Relaxed structures from a DFT study of an adlayer of atomic Si on Co/Si-terminated CoSi(100)

They can include metastable forms and reference structures, such as a clean host or a free molecule. Learned potentials proposed many of the starting structures, and made any amorphous part.

A slab (Co48Si49), relaxed in rev-vdW-DF2 with the first 48 atoms held:
97
Lattice="12.4992 0 0 -3.1248 9.3744 0 0 0 22.5" pbc="T T F"
Co 0 2.219 6
Co 6.25 2.219 6
Co 3.125 5.344 6
Co 9.374 5.344 6
Co 0 8.469 6
Co 6.25 8.469 6
Si 0.983 0 6.055
Si 7.232 0 6.055
Si 4.107 3.125 6.055
Si 10.357 3.125 6.055
Si 0.983 6.25 6.055
Si 7.232 6.25 6.055
Si 4.687 0.58 6.874
Si 10.937 0.58 6.874
Co 2.468 1.562 6.929
Co 8.718 1.562 6.929
Si 1.562 3.704 6.874
Si 7.812 3.704 6.874
Co -0.657 4.687 6.929
Co 5.593 4.687 6.929
Si -1.562 6.829 6.874
Si 4.687 6.829 6.874
Co 2.468 7.812 6.929
Co 8.718 7.812 6.929
Co 4.687 2.468 8.21
Co 10.937 2.468 8.21
Co 1.562 5.593 8.21
Co 7.812 5.593 8.21
Co -1.562 8.718 8.21
Co 4.687 8.718 8.21
Si 0.58 1.562 8.264
Si 6.829 1.562 8.264
Si 3.704 4.687 8.264
Si 9.954 4.687 8.264
Si 0.58 7.812 8.264
Si 6.829 7.812 8.264
Co 5.344 0 9.139
Co 11.594 0 9.139
Si 3.125 0.983 9.084
Si 9.374 0.983 9.084
Co 2.219 3.125 9.139
Co 8.469 3.125 9.139
Si 0 4.107 9.084
Si 6.25 4.107 9.084
Co -0.906 6.25 9.139
Co 5.344 6.25 9.139
Si 3.125 7.232 9.084
Si 9.374 7.232 9.084
Co 0.011 2.209 10.428
Co 6.248 2.223 10.403
Co 3.132 5.348 10.43
Co 9.39 5.336 10.426
Co 0.01 8.465 10.424
Co 6.272 8.458 10.424
Si 4.095 3.139 10.476
Si 10.358 3.115 10.501
Si 7.238 6.245 10.493
Si 0.981 6.255 10.507
Si -2.14 9.367 10.502
Si 4.117 9.364 10.48
Si 4.684 0.566 11.306
Si 10.948 0.561 11.306
Co 2.481 1.532 11.321
Co 8.746 1.533 11.316
Si 1.561 3.693 11.306
Si 7.837 3.705 11.306
Co -0.649 4.651 11.317
Co 5.609 4.668 11.303
Si -1.549 6.813 11.305
Si 4.695 6.811 11.308
Co 2.482 7.808 11.338
Co 8.749 7.776 11.313
Si 6.783 1.656 12.614
Co 4.681 2.514 12.578
Co 10.97 2.471 12.63
Co 1.602 5.611 12.621
Co 7.851 5.599 12.616
Co -1.488 8.731 12.626
Co 4.751 8.723 12.597
Si 0.604 1.537 12.846
Si 3.723 4.68 12.842
Si 6.869 7.781 12.834
Si 9.964 4.631 12.883
Si 0.649 7.81 12.904
Co 2.205 3.067 13.413
Co -0.908 6.193 13.398
Co 5.326 6.2 13.423
Co 8.482 9.297 13.404
Co 5.438 0.002 13.461
Si 3.239 0.948 13.493
Si 9.498 0.903 13.535
Co 8.375 3.021 13.476
Si 0.086 4.06 13.472
Si 6.305 4.091 13.484
Si 3.217 7.199 13.505
Si 9.484 7.176 13.465
Si 7.359 0.683 14.714

A slab (Co48Si49), relaxed in rev-vdW-DF2 with the first 48 atoms held:
97
Lattice="12.4992 0 0 -3.1248 9.3744 0 0 0 22.5" pbc="T T F"
Co 0 2.219 6
Co 6.25 2.219 6
Co 3.125 5.344 6
Co 9.374 5.344 6
Co 0 8.469 6
Co 6.25 8.469 6
Si 0.983 0 6.055
Si 7.232 0 6.055
Si 4.107 3.125 6.055
Si 10.357 3.125 6.055
Si 0.983 6.25 6.055
Si 7.232 6.25 6.055
Si 4.687 0.58 6.874
Si 10.937 0.58 6.874
Co 2.468 1.562 6.929
Co 8.718 1.562 6.929
Si 1.562 3.704 6.874
Si 7.812 3.704 6.874
Co -0.657 4.687 6.929
Co 5.593 4.687 6.929
Si -1.562 6.829 6.874
Si 4.687 6.829 6.874
Co 2.468 7.812 6.929
Co 8.718 7.812 6.929
Co 4.687 2.468 8.21
Co 10.937 2.468 8.21
Co 1.562 5.593 8.21
Co 7.812 5.593 8.21
Co -1.562 8.718 8.21
Co 4.687 8.718 8.21
Si 0.58 1.562 8.264
Si 6.829 1.562 8.264
Si 3.704 4.687 8.264
Si 9.954 4.687 8.264
Si 0.58 7.812 8.264
Si 6.829 7.812 8.264
Co 5.344 0 9.139
Co 11.594 0 9.139
Si 3.125 0.983 9.084
Si 9.374 0.983 9.084
Co 2.219 3.125 9.139
Co 8.469 3.125 9.139
Si 0 4.107 9.084
Si 6.25 4.107 9.084
Co -0.906 6.25 9.139
Co 5.344 6.25 9.139
Si 3.125 7.232 9.084
Si 9.374 7.232 9.084
Co 0.025 2.207 10.413
Co 6.259 2.22 10.425
Co 3.14 5.338 10.429
Co 9.386 5.342 10.414
Co 0.007 8.463 10.427
Co 6.255 8.473 10.428
Si 7.229 0.01 10.507
Si 4.11 3.122 10.501
Si 10.371 3.1 10.458
Si 0.988 6.253 10.492
Si 7.229 6.263 10.489
Si -2.143 9.365 10.497
Si 4.692 0.567 11.306
Si 10.933 0.562 11.305
Co 2.485 1.528 11.315
Co 8.719 1.567 11.329
Si 1.579 3.69 11.306
Si 7.808 3.699 11.31
Co -0.601 4.659 11.279
Co 5.609 4.669 11.319
Si -1.566 6.817 11.329
Si 4.686 6.83 11.304
Co 2.476 7.787 11.312
Co 8.725 7.795 11.326
Co 4.746 2.483 12.621
Co 10.996 2.464 12.573
Si 10.037 4.609 12.594
Co 1.599 5.615 12.621
Co 7.833 5.604 12.607
Co -1.532 8.724 12.622
Co 4.733 8.756 12.626
Si 0.613 1.543 12.839
Si 3.727 4.672 12.844
Si 6.888 1.571 12.913
Si 0.58 7.766 12.867
Si 6.849 7.814 12.854
Co 2.218 3.067 13.409
Co 5.323 6.208 13.409
Co 2.207 9.323 13.399
Co 8.431 9.365 13.428
Si 3.22 0.932 13.472
Si 9.447 1.002 13.508
Co 8.513 3.177 13.48
Si 0.096 4.056 13.481
Si 6.323 4.084 13.493
Co -0.984 6.141 13.47
Si 3.214 7.204 13.467
Si 9.405 7.267 13.558
Si 9.198 5.141 14.747

A slab (Co48Si49), relaxed in rev-vdW-DF2 with the first 48 atoms held:
97
Lattice="12.4992 0 0 -3.1248 9.3744 0 0 0 22.5" pbc="T T F"
Co 0 2.219 6
Co 6.25 2.219 6
Co 3.125 5.344 6
Co 9.374 5.344 6
Co 0 8.469 6
Co 6.25 8.469 6
Si 0.983 0 6.055
Si 7.232 0 6.055
Si 4.107 3.125 6.055
Si 10.357 3.125 6.055
Si 0.983 6.25 6.055
Si 7.232 6.25 6.055
Si 4.687 0.58 6.874
Si 10.937 0.58 6.874
Co 2.468 1.562 6.929
Co 8.718 1.562 6.929
Si 1.562 3.704 6.874
Si 7.812 3.704 6.874
Co -0.657 4.687 6.929
Co 5.593 4.687 6.929
Si -1.562 6.829 6.874
Si 4.687 6.829 6.874
Co 2.468 7.812 6.929
Co 8.718 7.812 6.929
Co 4.687 2.468 8.21
Co 10.937 2.468 8.21
Co 1.562 5.593 8.21
Co 7.812 5.593 8.21
Co -1.562 8.718 8.21
Co 4.687 8.718 8.21
Si 0.58 1.562 8.264
Si 6.829 1.562 8.264
Si 3.704 4.687 8.264
Si 9.954 4.687 8.264
Si 0.58 7.812 8.264
Si 6.829 7.812 8.264
Co 5.344 0 9.139
Co 11.594 0 9.139
Si 3.125 0.983 9.084
Si 9.374 0.983 9.084
Co 2.219 3.125 9.139
Co 8.469 3.125 9.139
Si 0 4.107 9.084
Si 6.25 4.107 9.084
Co -0.906 6.25 9.139
Co 5.344 6.25 9.139
Si 3.125 7.232 9.084
Si 9.374 7.232 9.084
Co 0.007 2.213 10.427
Co 6.255 2.223 10.428
Co 3.134 5.345 10.425
Co 9.399 5.332 10.413
Co 0.015 8.463 10.429
Co 6.261 8.467 10.414
Si 0.988 0.004 10.492
Si 7.229 0.013 10.49
Si 4.104 3.134 10.507
Si 10.356 3.116 10.497
Si 0.985 6.246 10.501
Si 7.247 6.224 10.458
Si 4.686 0.581 11.304
Si 10.933 0.568 11.329
Co 2.476 1.537 11.312
Co 8.725 1.545 11.327
Si 1.567 3.692 11.306
Si 7.808 3.686 11.305
Co -0.64 4.653 11.315
Co 5.594 4.692 11.329
Si -1.545 6.815 11.306
Si 4.684 6.824 11.31
Co 2.484 7.794 11.32
Co 8.773 7.784 11.279
Co 4.732 2.507 12.625
Co 10.967 2.474 12.622
Co 1.621 5.608 12.621
Co 7.871 5.589 12.573
Si 6.913 7.734 12.595
Co -1.526 8.739 12.62
Co 4.708 8.729 12.607
Si 9.988 4.668 12.839
Si 0.602 7.797 12.844
Si 0.58 1.517 12.867
Si 6.849 1.564 12.855
Si 3.763 4.697 12.913
Co 2.207 3.074 13.399
Co 8.431 3.116 13.428
Co -0.907 6.192 13.408
Co 2.199 9.333 13.409
Si 3.214 0.954 13.467
Si 0.095 4.057 13.472
Si 6.323 4.126 13.507
Co 5.388 6.301 13.479
Si 3.198 7.209 13.493
Si 9.47 7.182 13.48
Co 8.392 9.267 13.47
Si 9.404 1.018 13.558
Si 6.07 8.267 14.748

A slab (Co48Si51), relaxed in rev-vdW-DF2 with the first 48 atoms held:
99
Lattice="12.4992 0 0 -3.1248 9.3744 0 0 0 22.5" pbc="T T F"
Co 0 2.219 6
Co 6.25 2.219 6
Co 3.125 5.344 6
Co 9.374 5.344 6
Co 0 8.469 6
Co 6.25 8.469 6
Si 0.983 0 6.055
Si 7.232 0 6.055
Si 4.107 3.125 6.055
Si 10.357 3.125 6.055
Si 0.983 6.25 6.055
Si 7.232 6.25 6.055
Si 4.687 0.58 6.874
Si 10.937 0.58 6.874
Co 2.468 1.562 6.929
Co 8.718 1.562 6.929
Si 1.562 3.704 6.874
Si 7.812 3.704 6.874
Co -0.657 4.687 6.929
Co 5.593 4.687 6.929
Si -1.562 6.829 6.874
Si 4.687 6.829 6.874
Co 2.468 7.812 6.929
Co 8.718 7.812 6.929
Co 4.687 2.468 8.21
Co 10.937 2.468 8.21
Co 1.562 5.593 8.21
Co 7.812 5.593 8.21
Co -1.562 8.718 8.21
Co 4.687 8.718 8.21
Si 0.58 1.562 8.264
Si 6.829 1.562 8.264
Si 3.704 4.687 8.264
Si 9.954 4.687 8.264
Si 0.58 7.812 8.264
Si 6.829 7.812 8.264
Co 5.344 0 9.139
Co 11.594 0 9.139
Si 3.125 0.983 9.084
Si 9.374 0.983 9.084
Co 2.219 3.125 9.139
Co 8.469 3.125 9.139
Si 0 4.107 9.084
Si 6.25 4.107 9.084
Co -0.906 6.25 9.139
Co 5.344 6.25 9.139
Si 3.125 7.232 9.084
Si 9.374 7.232 9.084
Co 0.004 2.216 10.426
Co 6.285 2.217 10.406
Si 4.13 3.121 10.414
Co 9.386 5.34 10.433
Co 3.138 5.352 10.399
Co 0.005 8.469 10.423
Co 6.252 8.455 10.431
Si 0.974 0.001 10.502
Si 10.356 3.126 10.509
Si 7.236 6.25 10.508
Si 0.98 6.266 10.486
Si 4.109 9.369 10.497
Si 10.938 0.549 11.311
Si 4.685 0.569 11.294
Co 8.745 1.528 11.309
Co 2.45 1.57 11.332
Si 1.56 3.676 11.299
Si 7.826 3.698 11.316
Co 5.658 4.678 11.298
Si -1.548 6.818 11.311
Si 4.676 6.828 11.341
Co 2.456 7.821 11.34
Co 8.726 7.771 11.332
Co -0.643 4.668 11.354
Co 4.737 2.465 12.499
Si 3.775 4.614 12.529
Co 10.993 2.464 12.627
Co 1.65 5.565 12.566
Co -1.547 8.724 12.623
Co 4.705 8.733 12.637
Co 7.844 5.612 12.657
Si 6.88 1.556 12.833
Si 0.629 1.544 12.909
Si 9.982 4.681 12.88
Si 6.804 7.752 12.894
Si 0.607 7.859 12.851
Co 8.466 3.075 13.403
Co 8.442 9.299 13.412
Co 5.257 0.103 13.508
Si 3.088 0.924 13.478
Si 9.458 0.935 13.477
Si 0.069 3.981 13.485
Co 5.163 6.138 13.543
Co -0.82 6.188 13.465
Si 9.468 7.174 13.49
Co 2.348 3.179 13.564
Si 6.318 4.038 13.567
Si 3.115 7.376 13.58
Si 4.612 2.264 14.813
Si 3.313 5.101 14.819
Si 0.987 5.868 14.84

A slab (Co48Si51), relaxed in rev-vdW-DF2 with the first 48 atoms held:
99
Lattice="12.4992 0 0 -3.1248 9.3744 0 0 0 22.5" pbc="T T F"
Co 0 2.219 6
Co 6.25 2.219 6
Co 3.125 5.344 6
Co 9.374 5.344 6
Co 0 8.469 6
Co 6.25 8.469 6
Si 0.983 0 6.055
Si 7.232 0 6.055
Si 4.107 3.125 6.055
Si 10.357 3.125 6.055
Si 0.983 6.25 6.055
Si 7.232 6.25 6.055
Si 4.687 0.58 6.874
Si 10.937 0.58 6.874
Co 2.468 1.562 6.929
Co 8.718 1.562 6.929
Si 1.562 3.704 6.874
Si 7.812 3.704 6.874
Co -0.657 4.687 6.929
Co 5.593 4.687 6.929
Si -1.562 6.829 6.874
Si 4.687 6.829 6.874
Co 2.468 7.812 6.929
Co 8.718 7.812 6.929
Co 4.687 2.468 8.21
Co 10.937 2.468 8.21
Co 1.562 5.593 8.21
Co 7.812 5.593 8.21
Co -1.562 8.718 8.21
Co 4.687 8.718 8.21
Si 0.58 1.562 8.264
Si 6.829 1.562 8.264
Si 3.704 4.687 8.264
Si 9.954 4.687 8.264
Si 0.58 7.812 8.264
Si 6.829 7.812 8.264
Co 5.344 0 9.139
Co 11.594 0 9.139
Si 3.125 0.983 9.084
Si 9.374 0.983 9.084
Co 2.219 3.125 9.139
Co 8.469 3.125 9.139
Si 0 4.107 9.084
Si 6.25 4.107 9.084
Co -0.906 6.25 9.139
Co 5.344 6.25 9.139
Si 3.125 7.232 9.084
Si 9.374 7.232 9.084
Co 0.016 2.202 10.419
Co 6.253 2.231 10.429
Co 3.128 5.34 10.427
Co 9.399 5.328 10.42
Co 0.01 8.459 10.428
Co 6.258 8.479 10.391
Si 7.223 0.032 10.46
Si 4.101 3.134 10.509
Si 10.368 3.091 10.479
Si 0.987 6.245 10.51
Si 7.245 6.256 10.46
Si -2.136 9.368 10.496
Si 4.694 0.575 11.303
Si 10.945 0.566 11.316
Co 2.477 1.523 11.323
Si 1.572 3.68 11.314
Si 7.813 3.709 11.312
Co -0.606 4.65 11.297
Co 5.599 4.688 11.342
Si -1.545 6.813 11.323
Si 4.678 6.789 11.303
Co 8.759 7.799 11.296
Co 8.708 1.571 11.354
Co 2.461 7.792 11.355
Co 4.707 8.703 12.511
Co 10.956 2.422 12.615
Co 4.716 2.493 12.624
Si 10.037 4.598 12.645
Co 1.61 5.592 12.649
Co 7.854 5.633 12.573
Si 6.806 7.887 12.606
Co -1.506 8.739 12.637
Si 6.848 1.651 12.844
Si 0.57 1.505 12.883
Si 3.759 4.681 12.923
Si 0.596 7.768 12.894
Co 2.204 3.052 13.408
Co 2.287 9.332 13.439
Si 3.227 0.93 13.476
Co 8.461 3.2 13.511
Si 0.081 4.029 13.489
Si 6.303 4.123 13.523
Co -0.979 6.144 13.48
Co 5.41 6.281 13.514
Si 3.204 7.159 13.517
Si 9.495 7.253 13.518
Co 8.355 9.259 13.522
Si 9.373 0.975 13.619
Si 4.21 9.206 14.749
Si 9.062 5.129 14.807
Si 7.343 6.968 14.788

A slab (Co48Si51), relaxed in rev-vdW-DF2 with the first 48 atoms held:
99
Lattice="12.4992 0 0 -3.1248 9.3744 0 0 0 22.5" pbc="T T F"
Co 0 2.219 6
Co 6.25 2.219 6
Co 3.125 5.344 6
Co 9.374 5.344 6
Co 0 8.469 6
Co 6.25 8.469 6
Si 0.983 0 6.055
Si 7.232 0 6.055
Si 4.107 3.125 6.055
Si 10.357 3.125 6.055
Si 0.983 6.25 6.055
Si 7.232 6.25 6.055
Si 4.687 0.58 6.874
Si 10.937 0.58 6.874
Co 2.468 1.562 6.929
Co 8.718 1.562 6.929
Si 1.562 3.704 6.874
Si 7.812 3.704 6.874
Co -0.657 4.687 6.929
Co 5.593 4.687 6.929
Si -1.562 6.829 6.874
Si 4.687 6.829 6.874
Co 2.468 7.812 6.929
Co 8.718 7.812 6.929
Co 4.687 2.468 8.21
Co 10.937 2.468 8.21
Co 1.562 5.593 8.21
Co 7.812 5.593 8.21
Co -1.562 8.718 8.21
Co 4.687 8.718 8.21
Si 0.58 1.562 8.264
Si 6.829 1.562 8.264
Si 3.704 4.687 8.264
Si 9.954 4.687 8.264
Si 0.58 7.812 8.264
Si 6.829 7.812 8.264
Co 5.344 0 9.139
Co 11.594 0 9.139
Si 3.125 0.983 9.084
Si 9.374 0.983 9.084
Co 2.219 3.125 9.139
Co 8.469 3.125 9.139
Si 0 4.107 9.084
Si 6.25 4.107 9.084
Co -0.906 6.25 9.139
Co 5.344 6.25 9.139
Si 3.125 7.232 9.084
Si 9.374 7.232 9.084
Co 0.015 2.216 10.395
Co 6.254 2.215 10.425
Si 10.366 3.113 10.433
Co 3.141 5.335 10.431
Co 9.386 5.343 10.403
Co 0.019 8.453 10.424
Co 6.249 8.475 10.425
Si 7.228 0.005 10.511
Si 4.106 3.115 10.512
Si 0.994 6.25 10.497
Si 7.227 6.272 10.485
Si -2.133 9.36 10.484
Si 4.694 0.544 11.315
Si 10.924 0.57 11.3
Co 2.495 1.522 11.328
Co 8.705 1.569 11.344
Si 1.597 3.706 11.308
Si 7.794 3.685 11.305
Co -0.601 4.678 11.288
Si -1.562 6.808 11.329
Si 4.703 6.828 11.309
Co 2.492 7.768 11.326
Co 8.715 7.817 11.335
Co 5.591 4.669 11.354
Co 10.928 2.488 12.541
Si 0.535 1.67 12.637
Co 4.717 2.444 12.634
Si 10.007 4.61 12.551
Co 1.592 5.605 12.647
Co 7.884 5.598 12.56
Co -1.505 8.7 12.605
Co 4.741 8.748 12.637
Si 6.887 1.54 12.925
Si 3.713 4.645 12.892
Si 0.581 7.747 12.88
Si 6.867 7.893 12.873
Co 2.218 9.285 13.414
Co 11.642 0.051 13.48
Si 3.234 0.892 13.548
Co 2.141 3.032 13.461
Co 8.494 3.206 13.518
Si 6.269 3.971 13.471
Si 0.052 4.073 13.502
Co -1.063 6.131 13.541
Co 5.407 6.203 13.456
Si 3.235 7.177 13.48
Si 9.397 7.319 13.546
Si 9.449 1.031 13.551
Si 1.095 0.613 14.719
Si 9.499 5.125 14.83
Si 7.179 5.816 14.834

A slab (Co48Si54), relaxed in rev-vdW-DF2 with the first 48 atoms held:
102
Lattice="12.4992 0 0 -3.1248 9.3744 0 0 0 22.5" pbc="T T F"
Co 0 2.219 6
Co 6.25 2.219 6
Co 3.125 5.344 6
Co 9.374 5.344 6
Co 0 8.469 6
Co 6.25 8.469 6
Si 0.983 0 6.055
Si 7.232 0 6.055
Si 4.107 3.125 6.055
Si 10.357 3.125 6.055
Si 0.983 6.25 6.055
Si 7.232 6.25 6.055
Si 4.687 0.58 6.874
Si 10.937 0.58 6.874
Co 2.468 1.562 6.929
Co 8.718 1.562 6.929
Si 1.562 3.704 6.874
Si 7.812 3.704 6.874
Co -0.657 4.687 6.929
Co 5.593 4.687 6.929
Si -1.562 6.829 6.874
Si 4.687 6.829 6.874
Co 2.468 7.812 6.929
Co 8.718 7.812 6.929
Co 4.687 2.468 8.21
Co 10.937 2.468 8.21
Co 1.562 5.593 8.21
Co 7.812 5.593 8.21
Co -1.562 8.718 8.21
Co 4.687 8.718 8.21
Si 0.58 1.562 8.264
Si 6.829 1.562 8.264
Si 3.704 4.687 8.264
Si 9.954 4.687 8.264
Si 0.58 7.812 8.264
Si 6.829 7.812 8.264
Co 5.344 0 9.139
Co 11.594 0 9.139
Si 3.125 0.983 9.084
Si 9.374 0.983 9.084
Co 2.219 3.125 9.139
Co 8.469 3.125 9.139
Si 0 4.107 9.084
Si 6.25 4.107 9.084
Co -0.906 6.25 9.139
Co 5.344 6.25 9.139
Si 3.125 7.232 9.084
Si 9.374 7.232 9.084
Co 0.026 2.204 10.414
Co 6.259 2.226 10.431
Co 9.39 5.327 10.416
Co 3.126 5.351 10.431
Co 0.009 8.463 10.425
Co 6.247 8.47 10.415
Si 7.225 0.012 10.484
Si 4.101 3.127 10.507
Si 10.382 3.097 10.459
Si 0.984 6.256 10.499
Si 7.235 6.252 10.485
Si -2.136 9.371 10.494
Si 4.687 0.562 11.309
Si 10.951 0.566 11.303
Co 2.479 1.549 11.333
Co 8.727 1.578 11.32
Si 1.576 3.696 11.305
Si 7.821 3.705 11.294
Co -0.604 4.656 11.302
Co 5.577 4.687 11.344
Si -1.553 6.806 11.322
Si 4.675 6.83 11.314
Co 2.459 7.804 11.344
Co 8.736 7.795 11.308
Co 4.75 2.44 12.648
Co 10.983 2.443 12.593
Si 10.022 4.576 12.612
Co 1.581 5.61 12.638
Co 7.884 5.603 12.611
Co -1.513 8.725 12.624
Co 4.686 8.743 12.597
Si 6.791 7.88 12.686
Si 6.898 1.533 12.825
Si 3.709 4.752 12.841
Si 0.59 1.522 12.879
Si 0.583 7.735 12.905
Si 6.303 4.084 13.415
Si 3.155 0.888 13.474
Si 9.422 0.975 13.512
Co 2.252 3.052 13.464
Si 0.098 4.031 13.503
Co -1.023 6.109 13.516
Si 3.19 7.217 13.539
Si 9.475 7.289 13.49
Co 2.209 9.312 13.494
Co 8.376 9.306 13.486
Co 8.494 3.121 13.573
Co 5.381 6.262 13.59
Si 9.296 5.171 14.843
Si 7.41 6.851 14.841
Si 3.799 3.131 15.043
Si 5.389 1.429 15.096
Si 7.194 3.129 15.449
Si 5.458 4.912 15.541

A slab (Co48Si54), relaxed in rev-vdW-DF2 with the first 48 atoms held:
102
Lattice="12.4992 0 0 -3.1248 9.3744 0 0 0 22.5" pbc="T T F"
Co 0 2.219 6
Co 6.25 2.219 6
Co 3.125 5.344 6
Co 9.374 5.344 6
Co 0 8.469 6
Co 6.25 8.469 6
Si 0.983 0 6.055
Si 7.232 0 6.055
Si 4.107 3.125 6.055
Si 10.357 3.125 6.055
Si 0.983 6.25 6.055
Si 7.232 6.25 6.055
Si 4.687 0.58 6.874
Si 10.937 0.58 6.874
Co 2.468 1.562 6.929
Co 8.718 1.562 6.929
Si 1.562 3.704 6.874
Si 7.812 3.704 6.874
Co -0.657 4.687 6.929
Co 5.593 4.687 6.929
Si -1.562 6.829 6.874
Si 4.687 6.829 6.874
Co 2.468 7.812 6.929
Co 8.718 7.812 6.929
Co 4.687 2.468 8.21
Co 10.937 2.468 8.21
Co 1.562 5.593 8.21
Co 7.812 5.593 8.21
Co -1.562 8.718 8.21
Co 4.687 8.718 8.21
Si 0.58 1.562 8.264
Si 6.829 1.562 8.264
Si 3.704 4.687 8.264
Si 9.954 4.687 8.264
Si 0.58 7.812 8.264
Si 6.829 7.812 8.264
Co 5.344 0 9.139
Co 11.594 0 9.139
Si 3.125 0.983 9.084
Si 9.374 0.983 9.084
Co 2.219 3.125 9.139
Co 8.469 3.125 9.139
Si 0 4.107 9.084
Si 6.25 4.107 9.084
Co -0.906 6.25 9.139
Co 5.344 6.25 9.139
Si 3.125 7.232 9.084
Si 9.374 7.232 9.084
Co 0.033 2.211 10.414
Co 6.261 2.23 10.422
Co 3.126 5.341 10.43
Co 9.384 5.337 10.417
Co -0.004 8.457 10.421
Co 6.263 8.483 10.419
Si 7.235 0.013 10.483
Si 4.109 3.125 10.506
Si 10.381 3.091 10.457
Si 0.976 6.247 10.493
Si 7.227 6.272 10.501
Si -2.141 9.372 10.502
Si 4.682 0.553 11.289
Si 10.935 0.572 11.296
Co 2.496 1.548 11.34
Si 1.589 3.683 11.326
Si 7.811 3.717 11.289
Co -0.604 4.645 11.307
Co 5.593 4.694 11.338
Si 4.678 6.849 11.283
Co 2.455 7.792 11.316
Co 8.716 7.803 11.32
Co 8.725 1.576 11.35
Si -1.579 6.794 11.353
Co 4.798 2.432 12.646
Co 11.002 2.458 12.589
Si 10.012 4.56 12.584
Co 1.565 5.602 12.632
Co 7.851 5.614 12.625
Co -1.541 8.704 12.621
Co 4.706 8.733 12.586
Si 6.905 1.522 12.807
Si 3.692 4.763 12.79
Si 0.643 1.575 12.889
Si 0.549 7.713 12.862
Si 6.837 7.856 12.886
Co 11.551 0.049 13.413
Co 2.178 9.262 13.432
Si 3.165 0.867 13.485
Co 2.349 3.05 13.509
Co 8.445 3.184 13.524
Si 0.127 4.022 13.53
Si 6.271 4.098 13.459
Co 5.297 6.271 13.492
Si 3.18 7.214 13.504
Si 9.443 0.976 13.602
Co -1.012 6.068 13.554
Si 9.344 7.386 13.553
Si 9.512 5.372 14.756
Si 4.147 3.151 14.968
Si 5.597 1.282 15.068
Si 7.997 1.716 15.47
Si 5.449 5.153 15.482
Si 7.695 4.057 15.581

A slab (Co48Si54), relaxed in rev-vdW-DF2 with the first 48 atoms held:
102
Lattice="12.4992 0 0 -3.1248 9.3744 0 0 0 22.5" pbc="T T F"
Co 0 2.219 6
Co 6.25 2.219 6
Co 3.125 5.344 6
Co 9.374 5.344 6
Co 0 8.469 6
Co 6.25 8.469 6
Si 0.983 0 6.055
Si 7.232 0 6.055
Si 4.107 3.125 6.055
Si 10.357 3.125 6.055
Si 0.983 6.25 6.055
Si 7.232 6.25 6.055
Si 4.687 0.58 6.874
Si 10.937 0.58 6.874
Co 2.468 1.562 6.929
Co 8.718 1.562 6.929
Si 1.562 3.704 6.874
Si 7.812 3.704 6.874
Co -0.657 4.687 6.929
Co 5.593 4.687 6.929
Si -1.562 6.829 6.874
Si 4.687 6.829 6.874
Co 2.468 7.812 6.929
Co 8.718 7.812 6.929
Co 4.687 2.468 8.21
Co 10.937 2.468 8.21
Co 1.562 5.593 8.21
Co 7.812 5.593 8.21
Co -1.562 8.718 8.21
Co 4.687 8.718 8.21
Si 0.58 1.562 8.264
Si 6.829 1.562 8.264
Si 3.704 4.687 8.264
Si 9.954 4.687 8.264
Si 0.58 7.812 8.264
Si 6.829 7.812 8.264
Co 5.344 0 9.139
Co 11.594 0 9.139
Si 3.125 0.983 9.084
Si 9.374 0.983 9.084
Co 2.219 3.125 9.139
Co 8.469 3.125 9.139
Si 0 4.107 9.084
Si 6.25 4.107 9.084
Co -0.906 6.25 9.139
Co 5.344 6.25 9.139
Si 3.125 7.232 9.084
Si 9.374 7.232 9.084
Co -0.005 2.219 10.414
Co 6.262 2.217 10.437
Co 3.146 5.34 10.421
Co 9.38 5.341 10.415
Co 0.013 8.461 10.412
Co 6.264 8.47 10.422
Si 0.978 0.006 10.475
Si 4.107 3.119 10.499
Si 10.352 3.138 10.495
Si 0.997 6.23 10.457
Si 7.232 6.26 10.507
Si 4.123 9.372 10.491
Si 4.699 0.561 11.306
Si 10.937 0.566 11.318
Co 8.739 1.538 11.335
Co 2.477 1.562 11.322
Si 1.562 3.701 11.295
Si 7.848 3.689 11.306
Co -0.661 4.687 11.33
Co 5.583 4.666 11.342
Si -1.582 6.795 11.308
Si 4.705 6.829 11.307
Co 2.514 7.807 11.313
Co 8.72 7.806 11.343
Co 10.949 2.503 12.612
Co 1.585 5.582 12.58
Co 7.864 5.593 12.603
Si 0.643 7.722 12.6
Co -1.517 8.701 12.562
Co 4.746 8.707 12.632
Si 0.553 1.648 12.718
Co 4.732 2.413 12.663
Si 6.88 1.467 12.823
Si 3.688 4.715 12.821
Si 9.999 4.677 12.948
Si 6.879 7.789 12.935
Si 6.327 4.044 13.404
Si 3.12 0.936 13.46
Si 9.484 0.934 13.531
Co 8.461 3.025 13.506
Co 2.202 3.059 13.521
Si 0.049 4.124 13.524
Co 5.327 6.188 13.518
Co -0.879 6.284 13.501
Si 3.209 7.192 13.52
Si 9.438 7.179 13.508
Co 8.535 9.352 13.488
Co 2.128 9.278 13.568
Si 1.027 0.332 14.815
Si -0.173 8.134 14.834
Si 3.837 3.235 15.045
Si 5.468 1.558 15.071
Si 7.304 3.196 15.452
Si 5.517 4.989 15.473
